Relaxed surfaces of BiSb3O6 (Pnma)

Miller indices refer to the conventional cell with roughly a = 7.9 Å, b = 7.9 Å, c = 11.2 Å. A slab's termination, or an adsorbate's site, needn't be the most stable one. Unless it was free, the lattice is the bulk crystal's, which may come from another functional.

A (023) slab (20 Bi, 120 O and 60 Sb atoms), relaxed in r2SCAN:
200
Lattice="8.0609 0 0 0 32.7083 0 0 0 30.5444" pbc="T T F"
O 0.017 26.889 7.332
Sb 0.074 29.592 7.4
O 6.593 24.44 7.836
O 1.441 24.267 7.881
Sb 6.282 26.389 7.926
Bi 1.929 26.296 8.018
O 0.096 31.434 8.075
Sb 7.972 23.247 8.544
O 6.577 29.034 8.458
O 4.011 20.165 8.627
O 1.519 28.973 8.618
Sb 3.948 23.015 8.718
O 5.492 17.706 9.141
O 2.58 17.554 9.193
Sb 5.795 19.651 9.225
Bi 2.11 19.585 9.323
O 3.913 24.888 9.429
O 5.494 22.411 9.796
Sb 0.064 32.297 9.824
O 0.012 13.446 9.936
Sb 4.104 16.529 9.867
O 6.568 26.546 9.891
Sb 0.076 16.303 10.027
O 2.547 22.33 9.959
O 1.471 26.441 10.051
O 6.59 10.988 10.448
O 7.964 23.951 10.405
O 1.442 10.833 10.497
Sb 6.289 12.933 10.533
Bi 6.182 29.251 10.516
O 6.57 31.314 10.507
Bi 1.912 12.864 10.628
Sb 1.811 29.214 10.57
O 1.51 31.175 10.601
O 0.11 18.174 10.739
O 6.592 15.697 11.106
Sb 7.973 25.818 11.098
O 4.016 6.716 11.24
Sb 7.978 9.81 11.173
O 5.522 19.837 11.186
O 0.023 28.655 11.163
Sb 3.95 9.58 11.331
O 1.481 15.618 11.264
Sb 3.956 25.652 11.268
O 2.562 19.741 11.356
O 4.123 17.252 11.718
O 2.583 4.102 11.806
O 5.496 4.256 11.755
Sb 5.798 6.202 11.839
Bi 5.948 22.568 11.846
Bi 2.117 6.135 11.932
Sb 2.233 22.515 11.916
O 5.51 24.626 11.907
O 3.914 11.451 12.044
O 2.545 24.479 12.017
O 5.494 8.974 12.411
Sb 4.121 19.127 12.405
Sb 4.108 3.076 12.479
O 6.562 13.117 12.494
O 4.027 21.972 12.507
Sb 0.076 2.865 12.648
O 2.545 8.894 12.568
Sb 0.072 18.939 12.578
O 8.058 32.619 12.601
O 1.463 13.02 12.661
O 7.961 10.532 13.024
Sb 1.793 15.8 13.222
Bi 6.14 15.854 13.156
O 6.578 17.913 13.22
O 6.581 30.108 13.163
Bi 1.921 32.031 13.246
Sb 6.263 32.08 13.175
O 1.481 17.764 13.327
O 1.477 29.97 13.258
O 0.111 4.731 13.352
O 6.593 2.249 13.716
Sb 7.965 12.408 13.71
O 5.524 6.388 13.799
O 0 15.252 13.808
O 1.483 2.164 13.87
Sb 3.952 12.216 13.882
O 2.564 6.293 13.965
Sb 7.996 28.959 13.961
O 4.035 25.904 14.13
Sb 3.958 28.73 14.172
O 4.125 3.801 14.33
Sb 2.232 9.076 14.526
Bi 5.945 9.132 14.46
O 5.506 11.191 14.525
O 2.543 11.04 14.631
O 5.515 23.398 14.611
O 2.55 23.247 14.713
Sb 5.829 25.363 14.721
Bi 2.113 25.307 14.783
O 3.938 30.625 14.783
Sb 4.121 5.677 15.014
O 4.025 8.529 15.113
O 6.574 32.32 15.136
Sb 0.074 5.489 15.197
O 5.506 28.167 15.249
Sb 4.104 22.218 15.348
O 1.476 32.248 15.295
O 8.055 19.178 15.431
O 2.544 28.095 15.409
Sb 0.091 22.03 15.53
Sb 1.798 2.344 15.824
Bi 6.143 2.4 15.761
O 6.58 4.46 15.832
O 7.969 29.79 15.761
O 1.485 4.309 15.933
O 6.574 16.667 15.913
O 1.476 16.516 16.02
Sb 6.263 18.631 16.019
Bi 1.915 18.575 16.084
O 0.094 23.906 16.214
O 0.005 1.803 16.415
Sb 7.988 31.686 16.372
O 6.595 21.414 16.58
Sb 3.966 31.457 16.583
O 4.031 12.455 16.736
Sb 7.982 15.491 16.662
O 1.493 21.319 16.745
O 5.514 25.543 16.674
Sb 3.934 15.299 16.835
O 2.563 25.458 16.828
O 5.511 9.943 17.217
O 4.142 22.976 17.193
O 2.548 9.794 17.325
Sb 5.823 11.907 17.322
Bi 5.951 28.385 17.299
O 5.507 30.445 17.286
Bi 2.109 11.853 17.389
Sb 2.232 28.335 17.369
O 2.551 30.308 17.381
O 3.931 17.175 17.521
O 5.493 14.687 17.884
Sb 4.107 24.842 17.896
O 4.028 27.796 17.943
O 8.057 5.735 18.037
Sb 4.102 8.768 17.967
O 6.575 18.813 17.976
Sb 0.09 8.58 18.14
O 2.531 14.59 18.05
O 1.464 18.733 18.134
Sb 0.078 24.631 18.065
O 6.576 3.228 18.527
O 7.944 16.256 18.501
O 1.479 3.081 18.637
Sb 6.264 5.192 18.628
Bi 6.147 21.572 18.612
Bi 1.918 5.139 18.699
Sb 1.768 21.505 18.706
O 6.613 23.605 18.739
O 0.093 10.455 18.826
O 1.466 23.451 18.789
O 6.593 7.966 19.188
Sb 7.98 18.127 19.213
Sb 7.986 2.055 19.277
O 5.512 12.089 19.28
O 8.047 20.991 19.304
Sb 3.943 1.889 19.447
O 1.491 7.87 19.358
O 2.561 12.01 19.438
Sb 3.948 17.897 19.371
O 4.053 31.76 19.381
O 4.141 9.533 19.805
Bi 5.943 14.843 19.917
O 5.541 29.24 19.944
Sb 2.258 14.774 20.012
O 5.473 16.874 20.047
O 2.54 29.101 20.037
Bi 2.152 31.165 20.028
Sb 5.842 31.201 19.974
O 3.934 3.756 20.139
O 2.56 16.719 20.097
O 5.501 1.266 20.493
Sb 4.106 11.404 20.518
O 6.578 5.377 20.585
O 4.042 14.261 20.608
O 2.537 1.161 20.653
O 1.463 5.295 20.748
Sb 0.074 11.177 20.677
Sb 4.094 28.118 20.72
O 7.943 2.819 21.116
Bi 6.141 8.122 21.221
Sb 1.764 8.056 21.32
O 1.461 10 21.403
O 6.61 10.153 21.352
Sb 7.978 4.692 21.827
O 8.041 7.542 21.917
O 5.55 31.442 21.927
Sb 3.941 4.46 22.001
O 2.546 31.381 22.087
Bi 5.959 1.411 22.526
O 4.127 28.981 22.469
Sb 2.252 1.318 22.619
O 2.562 3.267 22.709
O 5.472 3.44 22.663
Sb 4.105 30.823 23.145
O 4.048 0.817 23.213

A (201) slab (12 Bi, 72 O and 36 Sb atoms), relaxed in r2SCAN with the first 49 atoms held:
120
Lattice="7.9119 0 0 0 23.9046 0 0 0 27.6771" pbc="T T F"
O 4.403 17.565 11.024
O 7.465 17.565 11.024
O 1.978 1.942 11.273
O 5.934 15.17 11.838
Sb 4.109 3.705 11.986
Sb 7.759 3.705 11.986
O 0.494 20.21 11.952
O 3.462 20.21 11.952
Sb 4.109 15.93 12.084
Sb 7.759 15.93 12.084
O 5.934 4.448 12.279
Sb 5.934 0.636 12.71
O 1.978 17.745 12.652
Bi 1.978 0.46 12.785
O 4.45 1.957 12.858
O 7.418 1.957 12.858
O 0.494 11.075 12.961
O 3.462 11.075 12.961
Bi 5.934 12.572 13.035
Sb 1.978 12.396 13.109
O 5.934 19.191 13.167
O 1.978 8.584 13.541
Sb 0.153 21.007 13.736
Sb 3.803 21.007 13.736
Sb 0.153 9.327 13.834
Sb 3.803 9.327 13.834
O 4.403 13.707 13.924
O 7.465 13.707 13.924
O 4.45 16.726 13.867
O 7.418 16.726 13.867
O 1.978 21.766 13.981
O 5.934 11.09 14.547
Sb 5.934 17.841 14.592
O 4.403 4.254 14.819
O 7.465 4.254 14.819
Bi 1.978 17.929 14.761
O 0.447 19.371 14.795
O 3.509 19.371 14.795
Bi 5.934 5.696 14.853
Sb 1.978 5.784 15.022
O 1.978 12.535 15.067
O 0.494 6.899 15.747
O 3.462 6.899 15.747
O 0.447 9.918 15.69
O 3.509 9.918 15.69
Sb 4.109 14.298 15.78
Sb 7.759 14.298 15.78
Sb 5.934 11.229 16.505
Bi 1.978 11.053 16.579
O 4.436 6.979 7.258
O 7.432 6.979 7.258
Bi 5.934 8.435 7.354
Sb 1.978 8.475 7.448
O 5.934 4.582 8.059
O 0.5 9.601 8.177
O 3.456 9.601 8.177
Sb 4.118 5.351 8.304
Sb 7.749 5.351 8.304
O 1.978 7.136 8.881
O 0.5 0.48 9.156
O 3.456 0.48 9.156
Bi 5.934 1.977 9.233
Sb 1.978 1.802 9.316
O 5.934 8.617 9.441
O 1.978 21.953 9.77
Sb 0.17 10.383 9.966
Sb 3.786 10.383 9.966
O 4.405 3.11 10.132
O 7.463 3.11 10.132
O 4.446 6.131 10.102
O 7.422 6.131 10.102
Sb 0.167 22.653 10.055
Sb 3.789 22.653 10.055
O 1.978 11.112 10.187
O 5.934 0.495 10.75
Sb 5.934 7.226 10.844
Bi 1.978 7.322 10.992
O 0.429 8.756 11.033
O 3.527 8.756 11.033
Bi 5.934 18.988 11.09
Sb 1.978 19.084 11.211
O 0.424 23.236 11.912
O 3.531 23.236 11.912
O 5.934 1.855 15.633
Sb 4.111 2.62 15.882
Sb 7.757 2.62 15.882
O 5.934 14.996 16.071
O 1.978 4.411 16.433
O 4.453 12.558 16.666
O 7.415 12.558 16.666
O 0.489 21.679 16.734
O 3.467 21.679 16.734
Bi 5.934 23.162 16.801
Sb 1.978 22.995 16.856
O 5.934 5.873 16.962
O 1.978 19.183 17.325
Sb 0.161 7.686 17.536
Sb 3.795 7.686 17.536
Sb 0.162 19.931 17.62
Sb 3.794 19.931 17.62
O 4.385 0.395 17.679
O 7.482 0.395 17.679
O 4.45 3.416 17.667
O 7.418 3.416 17.667
O 1.978 8.453 17.782
O 5.934 21.678 18.311
Sb 5.934 4.538 18.407
Bi 1.978 4.62 18.517
O 0.475 6.066 18.598
O 3.481 6.066 18.598
O 1.978 23.177 18.823
Sb 4.127 0.966 19.539
Sb 7.741 0.966 19.539
O 0.478 20.524 19.464
O 3.478 20.524 19.464
O 5.934 1.673 19.831
Bi 1.978 21.705 20.316
Sb 5.934 21.798 20.268
O 4.458 23.131 20.423
O 7.41 23.131 20.423

A (021) slab (16 Bi, 96 O and 48 Sb atoms), relaxed in r2SCAN:
160
Lattice="8.0609 0 0 0 23.8548 0 0 0 31.3141" pbc="T T F"
O 1.463 22.647 7.294
O 6.618 22.799 7.31
Sb 8.005 21.409 7.421
Sb 3.975 21.207 7.49
O 0.021 1.387 7.955
Sb 6.303 0.642 8.248
O 5.493 20.148 8.152
Bi 1.922 0.559 8.304
O 2.591 20.038 8.259
O 3.946 22.558 8.954
O 2.592 5.387 9.123
O 5.503 5.553 9.148
Sb 0.083 3.891 9.314
Sb 4.118 4.171 9.272
O 7.972 21.244 9.408
O 4.014 7.977 9.792
O 6.595 2.876 10.008
Sb 2.276 19.281 10.044
Bi 5.959 19.389 10.036
O 1.487 2.727 10.116
Bi 2.115 7.142 10.148
Sb 5.8 7.253 10.095
O 6.582 23.797 10.091
O 1.49 23.634 10.197
O 4.057 18.512 10.277
O 0.122 5.245 10.791
Sb 3.954 22.369 10.942
Sb 7.987 22.62 10.855
O 1.448 11.993 10.953
O 6.599 12.158 10.974
O 5.52 21.166 11.049
Sb 3.949 10.492 11.144
Sb 7.983 10.777 11.101
O 2.549 20.97 11.06
O 4.131 3.994 11.25
O 0.026 14.586 11.618
O 5.496 9.472 11.838
Sb 1.802 2.01 11.946
Bi 6.148 2.087 11.906
O 5.529 6.539 11.931
O 2.544 9.328 11.944
Sb 6.301 13.86 11.919
O 2.565 6.378 12.039
Bi 1.925 13.747 11.981
O 0.009 1.256 12.219
O 3.912 11.847 12.618
Sb 4.125 5.362 12.702
Sb 0.082 5.103 12.776
O 2.567 18.618 12.799
O 5.527 18.807 12.798
O 1.492 3.718 12.922
O 6.591 3.895 12.896
Sb 4.121 17.411 12.889
Sb 0.094 17.09 12.999
O 7.964 10.598 13.078
O 4.033 21.252 13.538
Bi 5.949 8.693 13.741
O 6.603 16.074 13.667
Sb 2.234 8.611 13.775
O 6.564 13.145 13.754
O 1.496 15.927 13.783
Bi 2.111 20.405 13.814
Sb 5.829 20.506 13.796
O 1.468 12.981 13.869
O 4.027 7.861 14.052
Sb 7.965 11.969 14.53
O 0.113 18.451 14.458
Sb 3.953 11.707 14.604
O 6.572 1.559 14.732
O 2.546 10.318 14.749
O 5.509 10.505 14.72
O 1.469 1.379 14.755
Sb 7.98 0.169 14.871
O 4.145 17.241 14.879
Sb 3.946 23.769 14.957
O 0.003 4.019 15.435
Sb 1.795 15.215 15.621
Bi 6.138 15.309 15.574
O 5.523 19.755 15.613
O 5.493 22.739 15.61
Bi 1.923 3.178 15.74
Sb 6.266 3.273 15.693
O 2.568 19.604 15.704
O 2.538 22.587 15.701
O 8.058 14.468 15.879
O 3.916 1.247 16.435
Sb 0.081 18.319 16.443
Sb 4.115 18.573 16.357
O 2.552 7.982 16.594
O 5.515 8.169 16.565
O 1.489 16.929 16.582
O 6.592 17.109 16.559
Sb 4.108 6.78 16.71
Sb 0.096 6.519 16.784
O 7.948 0.037 16.857
O 4.034 10.627 17.262
O 6.593 5.507 17.445
O 6.565 2.561 17.531
Sb 5.827 9.877 17.539
Sb 2.232 21.837 17.518
Bi 5.95 21.938 17.5
O 1.458 2.414 17.647
O 1.497 5.343 17.56
Bi 2.112 9.795 17.573
O 4.028 21.09 17.776
O 0.097 7.89 18.236
Sb 7.967 1.398 18.315
Sb 3.94 1.076 18.425
O 1.47 14.592 18.418
O 6.569 14.77 18.392
Sb 7.979 13.384 18.538
O 2.534 23.536 18.516
O 5.494 23.724 18.515
Sb 3.936 13.125 18.612
O 4.149 6.64 18.696
O 8.052 17.232 19.096
Bi 6.136 4.741 19.333
O 5.496 12.109 19.275
Sb 1.76 4.628 19.395
O 5.517 9.16 19.37
O 2.532 11.948 19.383
Bi 1.913 16.401 19.408
Sb 6.259 16.478 19.368
O 2.565 9.016 19.476
O 8.035 3.901 19.696
O 3.93 14.494 20.064
Sb 0.078 7.711 20.213
Sb 4.112 7.995 20.17
O 1.462 6.33 20.34
O 2.541 21.177 20.265
O 5.512 21.373 20.254
O 6.613 6.495 20.361
Sb 4.107 19.973 20.372
O 7.939 13.243 20.523
Sb 0.074 19.722 20.459
O 4.004 23.83 21.037
O 6.571 18.709 21.117
Sb 2.261 11.234 21.219
Bi 5.946 11.346 21.166
O 6.574 15.761 21.198
O 1.479 18.545 21.224
O 1.466 15.612 21.306
Bi 2.102 22.954 21.278
Sb 5.785 23.062 21.27
O 4.047 10.511 21.522
O 0.089 21.099 21.906
Sb 3.943 14.316 22.042
Sb 7.978 14.596 22
O 2.558 12.935 22.166
O 5.469 13.1 22.192
O 4.115 19.784 22.36
Bi 6.139 17.928 23.01
Sb 1.758 17.845 23.066
O 5.47 22.304 23.055
O 2.568 22.194 23.162
O 8.04 17.1 23.36
Sb 4.085 21.136 23.824
Sb 0.055 20.934 23.893
O 1.442 19.543 24.004
O 6.598 19.696 24.02

A (100) slab (8 Bi, 48 O and 24 Sb atoms), relaxed in r2SCAN:
80
Lattice="7.9119 0 0 0 11.2523 0 0 0 30.4005" pbc="T T F"
Bi 5.934 5.694 7.305
Sb 1.978 5.626 7.381
O 0.502 4.319 7.686
O 3.454 4.319 7.686
O 4.436 7.097 7.704
O 7.432 7.097 7.704
O 1.978 2.216 9.072
Sb 0.17 2.981 9.107
Sb 3.786 2.981 9.107
O 5.934 4.818 9.207
O 1.978 6.403 9.181
Sb 4.117 8.278 9.238
Sb 7.751 8.278 9.238
O 5.934 9.085 9.265
O 0.428 4.153 10.66
O 3.528 4.153 10.66
O 4.446 6.937 10.666
O 7.422 6.937 10.666
Sb 5.934 5.656 10.998
Bi 1.978 5.515 11.106
Bi 5.934 11.118 11.236
Sb 1.978 0.035 11.362
O 0.493 1.33 11.678
O 3.463 1.33 11.678
O 4.402 9.758 11.705
O 7.466 9.758 11.705
Sb 0.152 2.667 13.104
Sb 3.804 2.667 13.104
O 1.978 3.469 13.077
O 5.934 0.759 13.161
O 1.978 10.493 13.163
O 5.934 7.781 13.28
Sb 4.109 8.583 13.257
Sb 7.759 8.583 13.257
O 0.448 1.481 14.646
O 3.507 1.481 14.646
O 4.451 9.934 14.664
O 7.416 9.934 14.664
Sb 5.934 11.233 14.961
Bi 1.978 0.106 15.089
Bi 5.934 5.732 15.311
Sb 1.978 5.607 15.439
O 0.495 4.308 15.736
O 3.46 4.308 15.736
O 4.404 7.107 15.754
O 7.463 7.107 15.754
O 1.978 2.155 17.12
Sb 0.153 2.957 17.144
Sb 3.803 2.957 17.144
O 5.934 4.867 17.238
O 1.978 6.385 17.239
Sb 4.108 8.293 17.297
Sb 7.76 8.293 17.297
O 5.934 9.096 17.323
O 0.446 4.132 18.695
O 3.51 4.132 18.695
O 4.449 6.956 18.722
O 7.419 6.956 18.722
Sb 5.934 5.661 19.039
Bi 1.978 5.492 19.165
Bi 5.934 11.141 19.294
Sb 1.978 0.03 19.403
O 0.49 1.311 19.735
O 3.466 1.311 19.735
O 4.384 9.779 19.741
O 7.484 9.779 19.741
O 1.978 3.459 21.135
O 5.934 0.776 21.22
Sb 0.161 2.652 21.163
Sb 3.795 2.652 21.163
O 1.978 10.445 21.193
O 5.934 7.843 21.329
Sb 4.125 8.607 21.293
Sb 7.742 8.607 21.293
O 0.48 1.471 22.696
O 3.476 1.471 22.696
O 4.458 9.945 22.715
O 7.41 9.945 22.715
Sb 5.934 0 23.02
Bi 1.978 0.068 23.096

A (010) slab (8 Bi, 48 O and 24 Sb atoms), relaxed in r2SCAN:
80
Lattice="8.0609 0 0 0 11.2523 0 0 0 29.9772" pbc="T T F"
Sb 0.054 2.705 7.279
Sb 4.085 2.921 7.279
O 1.44 1.352 7.626
O 6.598 1.491 7.561
O 2.567 4.135 7.561
O 5.471 4.274 7.626
O 4.008 6.375 9.036
O 8.038 10.503 9.036
Sb 1.758 0.054 9.067
Bi 6.136 0.155 9.093
O 4.117 2.117 9.103
O 0.086 3.509 9.103
Bi 2.105 5.471 9.093
Sb 5.788 5.572 9.067
O 1.483 1.32 10.578
O 6.573 1.508 10.628
O 2.542 4.118 10.628
O 5.513 4.306 10.578
Sb 0.077 2.681 10.92
Sb 4.107 2.945 10.92
Sb 3.941 8.273 11.15
Sb 7.972 8.605 11.15
O 2.535 6.923 11.515
O 5.493 7.098 11.456
O 1.462 9.78 11.456
O 6.566 9.956 11.515
O 8.057 0.773 13.014
O 4.027 4.853 13.014
Sb 2.231 5.646 13.017
Bi 5.95 5.742 12.998
O 7.951 7.796 12.976
O 3.921 9.082 12.976
Bi 1.919 11.137 12.998
Sb 6.262 11.232 13.017
O 2.54 6.95 14.488
O 5.496 7.115 14.525
O 1.466 9.764 14.525
O 6.57 9.928 14.488
Sb 3.953 8.306 14.807
Sb 7.983 8.573 14.807
Sb 0.078 2.68 15.17
Sb 4.108 2.947 15.17
O 1.49 1.324 15.489
O 6.595 1.489 15.452
O 2.565 4.138 15.452
O 5.521 4.302 15.489
Sb 1.799 0.02 16.96
Bi 6.142 0.116 16.979
O 4.14 2.17 17.002
O 0.11 3.456 17.002
Bi 2.111 5.511 16.979
Sb 5.83 5.606 16.96
O 4.034 6.399 16.964
O 0.003 10.479 16.964
O 1.495 1.297 18.462
O 6.598 1.472 18.521
O 2.568 4.154 18.521
O 5.526 4.33 18.462
Sb 0.089 2.647 18.827
Sb 4.12 2.979 18.827
Sb 3.954 8.307 19.057
Sb 7.984 8.572 19.057
O 5.519 7.134 19.349
O 1.488 9.744 19.349
O 2.548 6.946 19.399
O 6.578 9.932 19.399
O 0.023 0.749 20.942
O 4.053 4.877 20.942
Sb 2.273 5.68 20.91
Bi 5.955 5.781 20.884
O 7.975 7.743 20.874
O 3.944 9.135 20.874
Bi 1.925 11.097 20.884
Sb 6.303 11.198 20.91
O 2.59 6.978 22.351
O 5.494 7.117 22.417
O 1.463 9.761 22.417
O 6.621 9.9 22.351
Sb 3.976 8.332 22.699
Sb 8.007 8.547 22.699

A (031) slab (20 Bi, 120 O and 60 Sb atoms), relaxed in r2SCAN:
200
Lattice="8.0609 0 0 0 34.6716 0 0 0 28.35" pbc="T T F"
Sb 0.066 14.537 7.341
Sb 4.098 14.75 7.291
O 2.579 15.996 7.285
O 5.487 16.144 7.321
Sb 3.964 31.873 7.341
Sb 7.994 32.086 7.291
O 1.451 33.332 7.285
O 6.605 33.48 7.321
O 6.611 13.418 7.895
O 5.48 30.754 7.895
O 1.454 13.301 7.99
O 2.577 30.637 7.99
O 0.009 1.174 8.206
O 4.021 18.51 8.206
Sb 6.292 0.405 8.424
Sb 5.8 17.74 8.424
Bi 1.91 0.316 8.467
Bi 2.121 17.652 8.467
O 0.097 15.738 8.932
O 3.934 33.073 8.932
O 4.129 14.387 9.252
O 7.962 31.723 9.252
Sb 1.771 12.369 9.691
Bi 6.15 12.472 9.694
Sb 2.26 29.705 9.691
Bi 5.941 29.808 9.694
Sb 0.081 3.544 9.827
Sb 4.116 3.834 9.815
O 2.59 5.06 9.803
O 5.5 5.221 9.844
O 8.052 11.579 9.847
Sb 3.949 20.88 9.827
Sb 7.975 21.17 9.815
O 1.44 22.396 9.803
O 6.591 22.557 9.844
O 4.039 28.915 9.847
O 5.521 16.86 10.188
O 6.571 34.196 10.188
O 2.55 16.685 10.273
O 1.48 34.021 10.273
O 6.594 2.459 10.407
O 5.497 19.795 10.407
O 1.486 2.298 10.494
O 2.544 19.634 10.494
O 4.017 7.566 10.754
Sb 4.114 15.611 10.829
O 0.014 24.902 10.754
Sb 7.977 32.947 10.829
O 1.497 13.947 10.871
O 6.588 14.141 10.878
Sb 0.092 15.35 10.889
O 2.533 31.283 10.871
O 5.504 31.477 10.878
Sb 3.939 32.686 10.889
Bi 2.117 6.691 11.016
Sb 5.801 6.807 10.972
Bi 1.913 24.027 11.016
Sb 6.291 24.142 10.972
O 0.121 4.731 11.44
O 3.91 22.067 11.44
O 4.129 3.438 11.761
O 7.962 20.774 11.761
Sb 1.8 1.391 12.237
Bi 6.147 1.469 12.208
Sb 2.23 18.726 12.237
Bi 5.945 18.805 12.208
O 0.008 0.612 12.428
Sb 3.947 9.912 12.422
Sb 7.981 10.212 12.355
O 1.472 11.426 12.381
O 6.576 11.613 12.39
O 4.022 17.948 12.428
Sb 0.084 27.248 12.422
Sb 4.11 27.548 12.355
O 2.559 28.761 12.381
O 5.515 28.949 12.39
O 5.535 5.893 12.717
O 6.556 23.229 12.717
O 2.57 5.724 12.81
O 1.46 23.06 12.81
O 5.497 8.824 12.97
O 6.595 26.16 12.97
O 2.543 8.664 13.06
O 1.487 26 13.06
O 1.486 2.98 13.393
O 6.584 3.163 13.382
Sb 0.076 4.374 13.398
Sb 4.131 4.64 13.355
O 0.01 13.972 13.372
O 2.544 20.316 13.393
O 5.507 20.499 13.382
Sb 3.954 21.71 13.398
Sb 7.96 21.976 13.355
O 4.02 31.307 13.372
Bi 1.932 13.095 13.573
Sb 6.272 13.203 13.55
Bi 2.098 30.431 13.573
Sb 5.82 30.539 13.55
O 3.921 11.09 14.031
O 0.11 28.426 14.031
O 7.951 9.856 14.318
O 4.14 27.192 14.318
Sb 2.241 7.743 14.8
Bi 5.963 7.851 14.777
Sb 1.789 25.079 14.8
Bi 6.129 25.187 14.777
O 1.477 0.448 14.968
O 6.574 0.631 14.957
O 4.041 6.975 14.978
Sb 0.101 16.307 14.995
Sb 4.107 16.573 14.952
O 2.554 17.784 14.968
O 5.517 17.966 14.957
O 8.051 24.311 14.978
Sb 3.929 33.643 14.995
Sb 7.985 33.909 14.952
O 6.574 12.283 15.29
O 5.518 29.618 15.29
O 1.466 12.123 15.38
O 2.564 29.458 15.38
O 6.601 15.223 15.54
O 5.49 32.558 15.54
O 1.505 15.054 15.633
O 2.526 32.389 15.633
O 8.053 2.999 15.922
Sb 7.977 11.034 15.928
O 4.038 20.335 15.922
Sb 4.114 28.37 15.928
O 2.546 9.333 15.96
O 5.502 9.521 15.969
Sb 3.951 10.734 15.995
O 1.484 26.669 15.96
O 6.589 26.857 15.969
Sb 0.08 28.07 15.995
Bi 1.914 2.142 16.142
Sb 6.26 2.22 16.113
Bi 2.116 19.477 16.142
Sb 5.831 19.556 16.113
O 3.932 0.173 16.589
O 0.099 17.509 16.589
O 4.151 16.215 16.91
O 7.94 33.551 16.91
Bi 6.148 14.255 17.333
Bi 5.944 31.591 17.333
Sb 1.77 14.14 17.378
Sb 2.26 31.476 17.378
Sb 0.084 5.336 17.521
Sb 4.122 5.597 17.461
O 2.557 6.806 17.472
O 5.528 7 17.479
Sb 3.947 22.671 17.521
Sb 7.969 22.933 17.461
O 1.473 24.142 17.472
O 6.564 24.335 17.479
O 8.047 13.381 17.596
O 4.044 30.716 17.596
O 1.467 1.152 17.943
O 6.574 1.313 17.856
O 2.564 18.488 17.943
O 5.517 18.649 17.856
O 6.581 4.262 18.077
O 5.511 21.598 18.077
O 1.49 4.087 18.162
O 2.54 21.423 18.162
Sb 7.98 0.067 18.523
O 4.022 9.367 18.503
O 1.47 15.726 18.506
O 6.621 15.886 18.547
Sb 0.085 17.113 18.535
Sb 4.112 17.402 18.523
O 0.009 26.703 18.503
O 2.561 33.061 18.506
O 5.471 33.222 18.547
Sb 3.945 34.449 18.535
Bi 2.12 8.475 18.656
Sb 5.801 8.577 18.659
Bi 1.911 25.81 18.656
Sb 6.29 25.913 18.659
O 0.099 6.559 19.098
O 3.932 23.895 19.098
O 4.127 5.209 19.418
O 7.964 22.545 19.418
Sb 1.769 3.206 19.926
Bi 6.151 3.295 19.883
Sb 2.261 20.542 19.926
Bi 5.94 20.631 19.883
O 8.052 2.437 20.144
O 4.04 19.772 20.144
O 5.484 7.646 20.36
O 6.607 24.982 20.36
O 2.58 7.528 20.455
O 1.45 24.864 20.455
O 1.456 4.803 21.029
Sb 4.097 6.41 21.009
O 2.574 22.139 21.029
Sb 7.995 23.745 21.009
O 6.61 4.951 21.065
Sb 0.067 6.197 21.059
O 5.481 22.287 21.065
Sb 3.963 23.533 21.059
